Relaxed structures from a DFT study of a Ga vacancy near the interface of Al2O3 on GaN(0001)

They can include metastable forms and reference structures, such as a clean host or a free molecule. Learned potentials proposed many of the starting structures, and made any amorphous part.

A periodic cell (Al104Ga149H8N150O158, charge +3), relaxed in HSE06:
569
Lattice="11.037 11.47 0 -11.92 11.47 0 -0.3313 -0.3754 23.6772" pbc="T T T"
N -3.613 5.494 0.049
N 0.797 10.081 0.043
N 0.351 21.569 0.044
N 2.539 4.013 0.101
N -0.517 4.783 0.136
N -3.173 13.92 0.097
N 8.304 13.92 0.127
N 2.092 15.467 0.068
N -0.953 16.249 0.094
N 0.337 1.688 0.212
N 4.736 6.272 0.194
N -4.517 8.553 0.152
N 6.963 8.568 0.166
N -7.579 9.366 0.18
N 3.913 9.356 0.223
N -5.384 11.645 0.236
N -0.101 13.153 0.191
N 4.307 17.734 0.166
N 1.693 7.064 0.288
N -1.43 7.828 0.296
N -2.319 10.883 0.274
N 9.15 10.877 0.309
N 6.1 11.632 0.266
N 1.24 18.535 0.254
N -1.873 19.321 0.307
N -4.06 16.97 0.592
Ga -8.932 10.63 0.735
Ga 2.543 10.627 0.746
Ga -6.773 12.945 0.668
Ga 4.72 12.951 0.68
Ga -9.763 13.671 0.711
Ga 1.725 13.659 0.692
Ga -4.588 15.128 0.65
Ga 6.917 15.206 0.676
Ga 3.878 15.936 0.74
Ga -1.003 3.012 0.78
Ga 4.313 4.482 0.784
Ga 1.224 5.244 0.815
Ga -1.9 6.001 0.804
Ga -4.921 6.747 0.765
Ga 6.487 6.821 0.79
Ga 0.34 8.355 0.842
Ga -5.813 9.822 0.818
Ga -0.509 11.329 0.789
Ga -3.615 12.181 0.84
Ga -1.434 14.472 0.753
Ga 0.805 16.706 0.78
Ga -2.234 17.501 0.8
Ga 3.046 19.043 0.81
Ga -0.083 19.844 0.832
Ga -0.958 22.811 0.811
Ga 3.476 7.575 0.866
Ga -2.793 9.075 0.877
Ga 8.671 9.085 0.923
Ga 5.668 9.831 0.871
Ga 7.86 12.203 0.868
N 2.116 2.218 2.69
N -0.975 2.974 2.733
N -4.945 6.784 2.73
N -8.941 10.624 2.705
N 2.542 10.622 2.715
N -0.521 11.37 2.736
N -6.745 12.907 2.669
N 4.751 12.9 2.677
N 1.677 13.67 2.669
N -1.411 14.438 2.716
N -4.535 15.098 2.718
N 6.961 15.194 2.68
N 3.876 15.956 2.709
N 0.801 16.729 2.733
Ga -4.061 16.931 2.683
N 4.332 4.529 2.782
N 1.236 5.267 2.761
N -1.86 6.011 2.758
N 6.515 6.8 2.781
N 3.467 7.549 2.824
N 0.365 8.326 2.781
N -2.75 9.08 2.804
N 5.666 9.823 2.827
N -5.831 9.853 2.76
N 10.94 11.372 2.759
N -3.624 12.142 2.773
N 7.846 12.155 2.797
N -2.238 17.489 2.807
N 2.997 19.033 2.752
N -0.088 19.806 2.773
N 8.685 9.063 2.872
Ga -8.498 12.405 3.335
Ga 2.995 12.406 3.343
Ga -0.074 13.155 3.349
Ga -6.295 14.668 3.33
Ga 5.208 14.68 3.33
Ga 2.126 15.44 3.345
Ga 4.328 17.74 3.349
Ga 0.35 1.704 3.365
Ga 2.556 3.994 3.379
Ga -0.534 4.75 3.394
Ga -3.634 5.496 3.358
Ga 1.68 7.043 3.413
Ga -1.414 7.795 3.39
Ga -4.519 8.563 3.397
Ga -7.61 9.357 3.363
Ga 3.859 9.37 3.394
Ga 0.797 10.11 3.404
Ga -2.289 10.864 3.385
Ga 9.165 10.876 3.416
Ga -5.412 11.648 3.353
Ga 6.069 11.646 3.385
Ga -3.168 13.917 3.356
Ga 8.287 13.954 3.377
Ga -0.943 16.198 3.376
Ga 1.239 18.513 3.379
Ga -1.851 19.281 3.389
Ga 0.355 21.591 3.394
Ga 4.821 6.302 3.451
Ga 6.931 8.503 3.5
N 0.35 1.694 5.326
N 2.608 4.041 5.341
N -0.516 4.749 5.349
N -3.622 5.512 5.313
N -1.4 7.8 5.342
N -4.508 8.588 5.343
N -7.617 9.364 5.318
N 3.826 9.4 5.339
N 0.775 10.109 5.349
N -2.285 10.868 5.338
N 6.078 11.606 5.336
N -5.404 11.663 5.313
N -8.51 12.416 5.298
N 2.982 12.417 5.304
N -0.089 13.16 5.313
N -3.148 13.928 5.321
N 8.303 13.924 5.335
N -6.287 14.709 5.297
N 5.212 14.68 5.294
N 2.115 15.448 5.309
N -0.953 16.192 5.339
N 4.32 17.758 5.306
N 1.216 18.515 5.337
N -1.863 19.29 5.343
N 0.337 21.592 5.34
N 1.713 7.046 5.362
N 9.136 10.814 5.368
N 5.024 6.494 5.513
N 6.783 8.316 5.529
Ga -4.942 6.791 5.948
Ga -8.033 7.569 5.946
Ga 3.895 15.965 5.924
Ga 2.11 2.228 5.979
Ga -0.97 2.967 5.987
Ga 4.382 4.561 5.973
Ga 1.235 5.275 6.006
Ga -1.862 6.019 5.971
N 6.408 6.927 6.031
Ga 3.439 7.647 6.008
Ga 0.353 8.323 5.997
Ga -2.726 9.074 5.975
Ga -5.845 9.86 5.953
Ga 5.561 9.862 6.009
Ga -8.936 10.635 5.974
Ga 2.512 10.663 5.992
Ga -0.529 11.382 5.999
Ga 10.928 11.383 5.998
Ga -3.622 12.085 5.966
Ga 7.837 12.143 5.978
Ga -6.771 12.878 5.954
Ga 4.745 12.911 5.956
Ga 1.67 13.673 5.977
Ga -1.38 14.409 6.002
Ga -4.587 14.871 6.03
Ga 6.972 15.204 5.955
Ga 0.856 16.724 5.994
Ga -0.051 19.834 5.994
Ga -3.221 20.496 6.022
Ga -1.956 17.583 6.063
N 6.444 6.9 7.562
N -0.085 -0.091 7.946
N 2.094 2.215 7.933
N -0.963 2.959 7.943
N -4.068 3.746 7.901
N 4.309 4.537 7.883
N -1.874 6.027 7.919
N -4.941 6.82 7.891
N -8.057 7.581 7.893
N 3.384 7.621 7.931
N 0.333 8.327 7.947
N -2.72 9.1 7.922
N 8.744 9.091 7.936
N -5.851 9.891 7.897
N 5.589 9.924 7.93
N -8.951 10.637 7.917
N 2.507 10.657 7.935
N 7.843 12.147 7.923
N -3.634 12.155 7.908
N -6.749 12.934 7.889
N 4.722 12.937 7.899
N 1.646 13.685 7.934
N -1.4 14.429 7.942
N -4.517 15.23 7.863
N 3.866 15.991 7.865
N -2.322 17.505 7.893
N -0.103 19.79 7.935
N 1.211 5.274 7.968
N -0.528 11.387 7.952
N 0.765 16.741 7.953
Ga 4.72 6.345 8.434
Ga -4.128 17.052 8.422
Ga -2.745 2.466 8.548
Ga -6.71 6.307 8.489
Ga -4.505 8.62 8.515
Ga 6.937 8.672 8.467
Ga -7.618 9.37 8.538
Ga -6.321 14.712 8.517
Ga 5.191 14.719 8.508
Ga 0.341 1.68 8.631
Ga 2.551 3.992 8.551
Ga -0.583 4.755 8.589
Ga -3.639 5.534 8.561
Ga 1.643 7.071 8.599
Ga -1.424 7.794 8.593
Ga 3.825 9.406 8.575
Ga -10.691 10.099 8.619
Ga 0.774 10.094 8.63
Ga -2.288 10.88 8.589
Ga 9.186 10.902 8.585
Ga -5.416 11.672 8.557
Ga 6.06 11.709 8.573
Ga -8.512 12.408 8.586
Ga 2.973 12.423 8.599
Ga -0.084 13.137 8.645
Ga -3.162 13.919 8.551
Ga 2.134 15.454 8.55
Ga -1.006 16.206 8.601
Ga 1.24 18.538 8.58
Ga -1.855 19.296 8.608
N 4.797 6.347 10.349
N -6.698 6.327 10.409
N -4.492 8.676 10.443
N 6.974 8.669 10.39
N -6.29 14.74 10.413
N 5.187 14.735 10.43
N -4.129 17.045 10.393
N -2.741 2.466 10.479
N 2.6 3.992 10.502
N -3.666 5.54 10.52
N -1.412 7.763 10.542
N -7.629 9.384 10.473
N 3.839 9.398 10.497
N -2.27 10.901 10.532
N 9.212 10.894 10.521
N -5.436 11.728 10.496
N 6.045 11.732 10.51
N -8.526 12.407 10.529
N 2.951 12.412 10.548
N -3.184 13.951 10.458
N 2.155 15.457 10.502
N -1.053 16.229 10.544
N -1.853 19.236 10.529
N 0.342 1.645 10.62
N -0.605 4.752 10.558
N 1.693 7.038 10.57
N -10.68 10.028 10.572
N 0.795 10.029 10.589
N -0.098 13.117 10.631
N 1.254 18.512 10.55
Ga 4.376 4.582 11.046
Ga 1.216 5.226 11.018
Ga 6.506 6.892 11.046
Ga -4.531 15.224 11.008
Ga 0.785 16.702 11.001
Ga -4.09 3.729 11.06
Ga -4.966 6.877 11.07
Ga -7.984 7.595 11.085
Ga 3.487 7.602 11.071
Ga -2.71 9.116 11.1
Ga 8.761 9.122 11.077
Ga -5.849 9.925 11.06
Ga 5.623 9.937 11.053
Ga -1.446 14.408 11.145
Ga 3.936 16.035 11.076
Ga 2.119 2.225 11.201
Ga -1.009 2.939 11.152
Ga -8.941 10.621 11.205
Ga 2.525 10.634 11.231
Ga -3.647 12.161 11.163
Ga 7.838 12.159 11.179
Ga -6.776 12.999 11.156
Ga 4.705 13.005 11.174
Ga 1.681 13.7 11.222
Ga -2.404 17.506 11.233
Ga -1.949 6.029 11.28
Ga 0.331 8.246 11.269
Ga -11.992 11.282 11.296
Ga -0.516 11.278 11.314
Ga -0.099 19.719 11.255
H 7.894 12.106 12.716
H -3.608 12.177 12.701
O 1.093 5.038 12.844
O -4.884 7.395 12.829
O 6.604 7.407 12.798
O -4.602 14.882 12.825
O 0.662 16.513 12.82
O -7.588 7.506 12.881
O 3.905 7.508 12.859
O -2.398 8.97 12.924
O -6.147 9.991 12.872
O 5.348 10 12.868
O -7.128 13.43 12.91
O 4.369 13.399 12.943
O 6.871 14.844 12.878
O 4.318 16.24 12.921
O -7.147 16.272 12.881
O -2.839 20.444 12.897
O 1.824 2.462 13.032
O -1.09 3.012 13.083
O -2.441 6.141 13.137
O -0.24 10.717 13.103
O -8.921 10.839 13.083
O 2.565 10.85 13.111
O 1.393 13.95 13.058
O -1.532 14.48 13.058
O -2.895 17.609 13.081
O -0.209 19.334 13.148
O -0.684 22.191 13.085
O 0.227 7.86 13.17
Al -3.764 19.154 13.645
Al -3.329 7.68 13.667
Al -6.319 14.792 13.704
Al 0.5 3.6 13.795
Al -6.172 8.378 13.806
Al 5.31 8.387 13.793
Al 5.155 14.772 13.753
Al 0.055 15.079 13.781
Al -2.762 2.909 13.895
Al 4.033 6.081 13.9
Al -7.318 10.873 13.934
Al 4.184 10.895 13.935
Al -3.215 14.362 13.852
Al 3.595 17.542 13.915
Al 0.41 17.861 13.925
Al 0.834 6.385 13.95
Al -0.902 9.209 14.079
Al -1.344 20.69 14.056
Al -10.348 11.15 14.305
Al 1.137 11.143 14.329
Al -9.087 13.866 14.506
Al 2.372 13.887 14.56
O 2.439 6.213 14.75
O -3.26 12.797 14.735
O -0.289 5.238 14.838
O 6.98 8.623 14.83
O 8.21 12.806 14.759
O -0.73 16.703 14.78
O 1.994 17.672 14.751
Al -2.144 5.743 14.92
O -4.507 8.621 14.852
O -7.809 15.068 14.948
Al -2.573 17.205 14.873
O 5.102 6.867 15.031
O -7.225 9.412 14.971
O 4.27 9.42 14.964
O -6.395 11.938 14.985
O 5.082 11.944 15.02
O 3.67 15.058 15.012
O -6.388 6.864 15.055
O -1.837 7.628 15.108
O -2.945 15.491 15.131
O -2.272 19.091 15.063
O 0.418 0.787 15.185
O -2.508 4.027 15.188
O 0.71 9.628 15.246
O -2.031 10.247 15.217
O 9.45 10.253 15.206
O -8.881 12.217 15.204
O 2.582 12.237 15.247
O -0.024 12.264 15.178
O -5.253 14.433 15.159
O 6.209 14.451 15.231
O 0.271 21.102 15.22
O 1.361 3.145 15.35
Al -1.774 11.971 15.363
Al 9.703 11.982 15.377
O 0.878 14.641 15.371
Al -4.898 12.631 15.559
Al 6.577 12.646 15.594
O -4.38 17.414 15.627
O -3.948 5.947 15.67
Al -3.511 9.639 15.936
Al 7.969 9.641 15.924
Al -4.975 7.325 16.127
Al 6.516 7.324 16.099
Al -4.453 15.682 16.22
Al -4.016 4.226 16.297
Al 2.427 6.505 16.499
O -4.23 11.093 16.534
Al -7.419 12.307 16.474
Al 4.053 12.313 16.508
Al 1.988 17.957 16.502
Al 0.626 1.994 16.634
Al -0.157 5.089 16.642
O 7.26 11.088 16.55
Al 0.174 13.432 16.648
Al -0.567 16.497 16.574
Al -7.409 9.154 16.66
Al 4.085 9.162 16.654
Al -7.619 15.43 16.667
Al 3.907 15.425 16.741
O -1.144 1.464 16.843
O -8.899 8.216 16.843
O 2.603 8.223 16.843
O -1.597 12.896 16.844
O 0.75 6.531 16.878
Al 0.976 9.079 16.898
O -2.161 17.276 16.895
O 0.313 17.935 16.871
Al 0.542 20.578 16.873
O -1.746 5.836 16.977
Al -1.864 7.619 17.026
Al -2.288 19.066 16.985
O -3.512 8.283 17.086
O -3.934 19.737 17.053
O -5.773 12.911 17.172
O 5.709 12.899 17.211
O 5.346 8.052 17.339
O -8.109 13.839 17.252
O 3.373 13.835 17.306
O -6.024 15.977 17.261
O 3.222 5.212 17.398
O -6.158 8.051 17.353
O 5.481 15.989 17.381
O 2.791 16.685 17.421
O -1.144 20.358 17.414
O 0.017 3.578 17.513
O -0.713 8.902 17.45
O 3.986 10.749 17.464
O -7.51 10.756 17.45
O -0.467 15.019 17.515
O -3.417 15.275 17.715
O -2.97 3.826 17.781
Al -1.932 2.457 18.035
Al -2.374 13.913 18.016
Al -4.787 11.831 18.051
Al 6.706 11.819 18.073
O -10.394 12.892 18.132
O 1.046 12.869 18.146
O 1.557 9.843 18.485
O -9.939 9.86 18.47
Al -2.82 16.816 18.586
Al -2.417 5.364 18.708
O -3.444 12.647 18.748
O 8.055 12.64 18.758
Al -8.681 13.779 18.918
O -2.23 18.634 18.947
O -1.779 7.229 19.023
Al 2.87 13.791 18.998
Al -6.076 16.099 19.039
Al -6.419 7.68 19.069
Al 5.084 7.682 19.053
Al -1.209 9.295 19.134
Al -1.627 20.812 19.076
O -5.582 10.798 19.238
Al 1.086 11.438 19.215
Al -10.385 11.457 19.208
Al 5.45 16.111 19.206
Al -7.398 10.654 19.35
O 5.918 10.77 19.254
O -0.636 11.015 19.331
O -1.072 22.518 19.288
Al 0.305 3.483 19.387
O 2.133 3.687 19.358
Al 2.936 5.319 19.375
O -6.838 6.013 19.434
O 4.664 6.007 19.39
O -7.75 8.815 19.427
O 3.757 8.804 19.433
O -2.8 10.122 19.38
O 8.698 10.104 19.374
Al 4.095 10.643 19.359
Al -0.137 14.914 19.377
O 1.691 15.144 19.369
Al 2.476 16.794 19.373
O -0.923 2.21 19.508
O -0.773 4.966 19.464
O 1.68 6.638 19.47
O -1.392 13.668 19.507
O -1.243 16.401 19.477
O -4.426 16.692 19.534
O 1.209 18.113 19.454
O -8.534 12.081 19.599
O 2.956 12.063 19.608
Al 1.479 19.916 19.643
O -3.943 5.203 19.718
Al 1.95 8.443 19.663
Al -2.075 11.96 19.673
Al 9.419 11.983 19.693
O 4.372 14.743 19.687
O -7.115 14.776 19.653
Al -0.196 6.669 19.832
Al -0.66 18.131 19.794
O -4.997 8.105 19.945
Al -4.378 9.695 19.869
Al 7.126 9.671 19.875
O 6.506 8.075 19.96
O 0.122 8.5 20.099
O -0.361 19.973 20.063
O -10.349 11.193 21.136
O 1.145 11.178 21.146
O 0.549 3.633 21.324
O 3.092 5.12 21.309
O -7.515 10.624 21.32
O 3.984 10.611 21.338
O -5.201 13.588 21.341
O 0.081 15.08 21.31
Al -4.316 16.615 21.309
O 2.593 16.61 21.304
O -2.619 12.104 21.41
O 8.881 12.091 21.428
O 6.296 13.56 21.364
O 2.047 8.64 21.488
O -9.463 8.652 21.464
O 2.964 13.748 21.549
Al -6.694 14.436 21.518
O 5.363 16.241 21.544
O -1.159 17.798 21.548
O -2.511 3.855 21.602
O -0.693 6.316 21.573
O 7.261 9.726 21.648
O -4.25 9.762 21.64
O -8.5 13.762 21.56
Al 4.803 14.411 21.56
O -3.021 15.384 21.593
O -6.044 16.272 21.615
Al -3.876 5.128 21.655
O -3.464 6.92 21.736
O -6.66 7.644 21.748
O -1.453 9.257 21.747
Al -8.759 11.932 21.668
Al 2.728 11.917 21.672
O 4.834 7.636 21.77
Al 0.479 9.582 21.765
Al 1.791 15.107 21.844
O -3.923 18.307 21.782
O -1.894 20.721 21.772
Al 0.025 21.067 21.767
Al 2.248 3.645 21.875
Al -0.866 4.52 21.925
Al -4.854 8.069 21.886
Al 6.624 8.056 21.9
Al -3.59 13.6 21.886
Al 7.908 13.604 21.915
Al -1.323 16.001 21.871
Al 4.498 5.895 22.009
Al -7.83 9.002 21.994
Al 3.665 9.001 22.033
Al 4.033 17.365 21.974
Al -1.854 7.522 22.145
Al -2.718 10.471 22.127
Al 8.768 10.47 22.16
Al -2.303 18.992 22.154
H -0.45 12.755 22.849
H -0.015 1.29 22.87
H 1.376 6.725 22.948
H -5.682 11.231 22.894
H 5.8 11.209 22.924
H 0.91 18.193 22.913
N -8.835 11.987 23.654
N 2.657 11.975 23.657
N -6.677 14.339 23.67
N 4.823 14.327 23.662
